Relaxed point defects in AlPt5Si (P4/mmm)

Each is one defect in a periodic cell, named by the atoms that it adds and removes. Nearby atoms may have rearranged, and its site needn't be the most stable one. Unless it was free, the lattice is the bulk crystal's, which may come from another functional.

One Pt vacancy (Al8Pt39Si8), relaxed in r2SCAN:
55
Lattice="0 -7.8108 6.9147 -7.8108 0 6.9147 -15.6216 -15.6216 13.8294" pbc="T T T"
Si -1.953 -1.953 3.457
Pt -1.955 -3.912 4.933
Pt -3.912 -1.955 4.933
Al -7.804 -7.804 6.915
Al -3.912 -7.804 6.915
Pt -5.858 -5.858 6.915
Pt -2.095 -5.858 6.915
Al -7.804 -3.912 6.915
Al -3.912 -3.912 6.915
Pt -5.858 -2.095 6.915
Pt -7.804 -9.762 8.896
Pt -3.912 -9.762 8.896
Pt -9.762 -7.804 8.896
Pt -9.762 -3.912 8.896
Pt -5.858 -7.782 8.977
Pt -7.782 -5.858 8.977
Si -9.764 -9.764 10.372
Si -5.858 -9.764 10.372
Si -9.764 -5.858 10.372
Pt -9.762 -11.723 11.848
Pt -5.858 -11.745 11.767
Pt -11.723 -9.762 11.848
Pt -7.804 -9.765 11.848
Pt -9.765 -7.804 11.848
Pt -11.745 -5.858 11.767
Pt -5.858 -7.811 12.005
Pt -7.811 -5.858 12.005
Pt -9.622 -13.669 13.829
Al -11.707 -11.707 13.829
Pt -9.764 -9.764 13.829
Pt -13.669 -9.622 13.829
Al -7.82 -7.82 13.829
Pt -13.669 -15.622 15.654
Pt -15.622 -13.669 15.654
Pt -11.716 -13.669 15.654
Pt -13.669 -11.716 15.654
Pt -15.615 -17.576 15.811
Pt -11.723 -17.576 15.811
Pt -17.576 -15.615 15.811
Pt -17.576 -11.723 15.811
Si -13.669 -13.669 17.116
Si -13.669 -17.574 17.287
Si -17.574 -13.669 17.287
Pt -13.669 -15.593 18.682
Pt -15.593 -13.669 18.682
Pt -15.615 -17.572 18.762
Pt -17.572 -15.615 18.762
Pt -13.669 -19.527 18.92
Pt -19.527 -13.669 18.92
Al -15.631 -19.518 20.744
Pt -17.574 -17.574 20.744
Al -19.518 -15.631 20.744
Pt -19.555 -21.48 22.807
Pt -21.48 -19.555 22.807
Si -21.48 -21.48 24.372

One Al vacancy (Al7Pt40Si8), relaxed in r2SCAN:
55
Lattice="0 -7.8108 6.9147 -7.8108 0 6.9147 -15.6216 -15.6216 13.8294" pbc="T T T"
Pt -1.948 -3.911 4.91
Pt -3.911 -1.948 4.91
Al -7.811 -7.811 6.915
Al -3.857 -7.811 6.915
Pt -5.805 -5.805 6.915
Pt -1.967 -5.844 6.915
Al -7.811 -3.857 6.915
Al -3.905 -3.905 6.915
Pt -5.844 -1.967 6.915
Pt -7.811 -9.766 8.846
Pt -9.766 -7.811 8.846
Pt -5.856 -7.811 8.846
Pt -7.811 -5.856 8.846
Pt -3.899 -9.759 8.919
Pt -9.759 -3.899 8.919
Si -9.741 -9.741 10.36
Si -5.881 -9.741 10.36
Si -9.741 -5.881 10.36
Si -5.881 -5.881 10.36
Pt -9.759 -11.71 11.825
Pt -5.863 -11.71 11.825
Pt -11.71 -9.759 11.825
Pt -7.811 -9.757 11.848
Pt -9.757 -7.811 11.848
Pt -5.865 -7.811 11.848
Pt -11.71 -5.863 11.825
Pt -7.811 -5.865 11.848
Al -11.764 -15.622 13.829
Pt -13.655 -13.655 13.829
Pt -9.816 -13.616 13.829
Al -15.622 -11.764 13.829
Al -11.716 -11.716 13.829
Pt -13.616 -9.816 13.829
Pt -9.778 -9.778 13.829
Pt -15.622 -17.568 15.811
Pt -11.722 -17.57 15.834
Pt -17.568 -15.622 15.811
Pt -13.676 -15.622 15.811
Pt -15.622 -13.676 15.811
Pt -11.722 -13.674 15.834
Pt -17.57 -11.722 15.834
Pt -13.674 -11.722 15.834
Si -17.552 -17.552 17.299
Si -13.692 -17.552 17.299
Si -17.552 -13.692 17.299
Si -13.692 -13.692 17.299
Pt -13.674 -19.533 18.74
Pt -19.533 -13.674 18.74
Pt -15.622 -17.577 18.813
Pt -17.577 -15.622 18.813
Pt -13.667 -15.622 18.813
Pt -15.622 -13.667 18.813
Pt -17.627 -17.627 20.744
Pt -19.521 -21.484 22.749
Pt -21.484 -19.521 22.749

One Si vacancy (Al8Pt40Si7), relaxed in r2SCAN:
55
Lattice="0 -7.8108 6.9147 -7.8108 0 6.9147 -15.6216 -15.6216 13.8294" pbc="T T T"
Si -1.953 -1.953 3.457
Pt -1.955 -3.908 4.934
Pt -3.908 -1.955 4.934
Pt -5.858 -5.858 6.899
Pt -1.953 -5.858 6.915
Al -3.917 -3.917 6.893
Pt -5.858 -1.953 6.915
Pt -7.808 -9.766 8.895
Pt -3.908 -9.766 8.895
Pt -9.766 -7.808 8.895
Pt -5.858 -7.813 8.894
Pt -7.813 -5.858 8.894
Pt -9.766 -3.908 8.895
Si -9.764 -9.764 10.372
Si -5.858 -9.792 10.372
Si -9.792 -5.858 10.372
Si -5.858 -5.858 10.372
Pt -5.858 -11.756 11.815
Pt -9.761 -11.719 11.849
Pt -11.719 -9.761 11.849
Pt -7.808 -9.766 11.849
Pt -9.766 -7.808 11.849
Pt -11.756 -5.858 11.815
Pt -5.858 -7.813 11.851
Pt -7.813 -5.858 11.851
Pt -13.669 -13.669 13.845
Pt -9.764 -13.669 13.829
Al -7.799 -11.728 13.808
Pt -13.669 -9.764 13.829
Pt -9.764 -9.764 13.829
Al -11.728 -7.799 13.808
Al -15.61 -15.61 13.851
Al -11.728 -15.61 13.851
Al -15.61 -11.728 13.851
Al -11.728 -11.728 13.851
Pt -15.619 -17.572 15.81
Pt -11.719 -17.572 15.81
Pt -17.572 -15.619 15.81
Pt -13.669 -15.582 15.844
Pt -15.582 -13.669 15.844
Pt -11.756 -13.669 15.844
Pt -13.669 -11.756 15.844
Pt -17.572 -11.719 15.81
Si -13.669 -17.546 17.287
Si -17.546 -13.669 17.287
Pt -13.669 -15.582 18.73
Pt -15.582 -13.669 18.73
Pt -13.669 -19.525 18.765
Pt -15.619 -17.572 18.764
Pt -17.572 -15.619 18.764
Pt -19.525 -13.669 18.765
Pt -17.574 -17.574 20.744
Al -15.61 -15.61 20.722
Pt -19.525 -21.48 22.723
Pt -21.48 -19.525 22.723
